Relaxed surfaces of Pd5Bi2 (C2/m)

Miller indices refer to the conventional cell with roughly a = 14.3 Å, b = 5.9 Å, c = 6.8 Å, beta = 117.3°. A slab's termination, or an adsorbate's site, needn't be the most stable one. Unless it was free, the lattice is the bulk crystal's, which may come from another functional.

A (20-1) slab (8 Bi and 20 Pd atoms), relaxed in RPBE:
28
Lattice="5.9761 0 0 2.9881 7.4171 0 0 0 25.4134" pbc="T T F"
Bi 5.976 3.446 7.404
Pd 2.988 3.48 7.418
Pd 5.976 6.221 8.421
Bi 2.988 6.308 8.354
Pd 1.511 1.339 8.573
Pd 4.466 1.339 8.573
Pd 4.469 4.099 9.738
Pd 7.483 4.099 9.738
Pd 4.468 6.806 10.78
Pd 7.484 6.806 10.78
Bi 2.988 1.892 10.946
Pd 5.976 1.918 11.051
Bi 5.976 4.635 12.157
Pd 2.988 4.706 12.161
Pd 2.988 0.04 13.252
Bi 5.976 0.111 13.257
Pd 5.976 2.828 14.363
Bi 2.988 2.855 14.467
Pd 4.496 5.358 14.634
Pd 7.456 5.358 14.634
Pd 1.507 0.648 15.676
Pd 4.469 0.648 15.676
Pd 1.511 3.407 16.841
Pd 4.466 3.407 16.841
Pd 2.988 5.943 16.993
Bi 5.976 5.855 17.06
Pd 2.988 1.267 17.996
Bi 5.976 1.301 18.009

A (20-1) slab with CO added as an adsorbate (8 Bi, 1 C, 1 O and 20 Pd atoms), relaxed in RPBE with the first 20 atoms held:
30
Lattice="5.9761 0 0 2.9881 7.4171 0 0 0 25.4134" pbc="T T F"
Bi 5.976 3.446 6.154
Pd 2.988 3.48 6.168
Bi 2.988 6.308 7.104
Pd 5.976 6.221 7.171
Pd 1.511 1.339 7.323
Pd 4.466 1.339 7.323
Pd 4.469 4.099 8.488
Pd 7.483 4.099 8.488
Pd 4.468 6.806 9.53
Pd 7.484 6.806 9.53
Bi 2.988 1.892 9.696
Pd 5.976 1.918 9.801
Bi 5.976 4.635 10.907
Pd 2.988 4.706 10.911
Pd 2.988 0.04 12.002
Bi 5.976 0.111 12.007
Pd 5.976 2.828 13.113
Bi 2.988 2.855 13.217
Pd 4.496 5.358 13.384
Pd 7.456 5.358 13.384
Pd 1.549 0.66 14.476
Pd 4.427 0.66 14.475
Pd 1.528 3.409 15.583
Pd 4.448 3.409 15.583
Pd 2.988 5.96 15.725
Bi 5.976 5.844 15.819
Bi 5.976 1.309 16.733
Pd 2.988 1.263 16.99
C 2.986 1.135 18.901
O 2.985 1.1 20.056

A (20-1) slab with CO added as an adsorbate (8 Bi, 1 C, 1 O and 20 Pd atoms), relaxed in RPBE with the first 20 atoms held:
30
Lattice="5.9761 0 0 2.9881 7.4171 0 0 0 25.4134" pbc="T T F"
Bi 5.976 3.446 6.154
Pd 2.988 3.48 6.168
Bi 2.988 6.308 7.104
Pd 5.976 6.221 7.171
Pd 1.511 1.339 7.323
Pd 4.466 1.339 7.323
Pd 4.469 4.099 8.488
Pd 7.483 4.099 8.488
Pd 4.468 6.806 9.53
Pd 7.484 6.806 9.53
Bi 2.988 1.892 9.696
Pd 5.976 1.918 9.801
Bi 5.976 4.635 10.907
Pd 2.988 4.706 10.911
Pd 2.988 0.04 12.002
Bi 5.976 0.111 12.007
Pd 5.976 2.828 13.113
Bi 2.988 2.855 13.217
Pd 4.496 5.358 13.384
Pd 7.456 5.358 13.384
Pd 1.477 0.664 14.435
Pd 4.499 0.664 14.435
Pd 1.528 3.395 15.737
Pd 4.448 3.395 15.738
Pd 2.988 5.882 15.809
Bi 5.976 5.912 15.758
Pd 2.988 1.135 16.779
Bi 5.976 1.229 16.825
C 2.988 4.192 17.058
O 2.988 4.242 18.248

A (20-1) slab with CO added as an adsorbate (8 Bi, 1 C, 1 O and 20 Pd atoms), relaxed in RPBE with the first 20 atoms held:
30
Lattice="5.9761 0 0 2.9881 7.4171 0 0 0 25.4134" pbc="T T F"
Bi 5.976 3.446 6.154
Pd 2.988 3.48 6.168
Bi 2.988 6.308 7.104
Pd 5.976 6.221 7.171
Pd 1.511 1.339 7.323
Pd 4.466 1.339 7.323
Pd 4.469 4.099 8.488
Pd 7.483 4.099 8.488
Pd 4.468 6.806 9.53
Pd 7.484 6.806 9.53
Bi 2.988 1.892 9.696
Pd 5.976 1.918 9.801
Bi 5.976 4.635 10.907
Pd 2.988 4.706 10.911
Pd 2.988 0.04 12.002
Bi 5.976 0.111 12.007
Pd 5.976 2.828 13.113
Bi 2.988 2.855 13.217
Pd 4.496 5.358 13.384
Pd 7.456 5.358 13.384
Pd 1.498 0.672 14.418
Pd 4.478 0.672 14.418
Pd 1.495 3.456 15.713
Pd 4.481 3.456 15.713
Pd 2.988 5.975 15.707
Bi 5.976 5.924 15.79
Bi 5.976 1.203 16.802
Pd 2.988 1.337 16.784
C 2.988 3.416 17.208
O 2.988 3.838 18.324
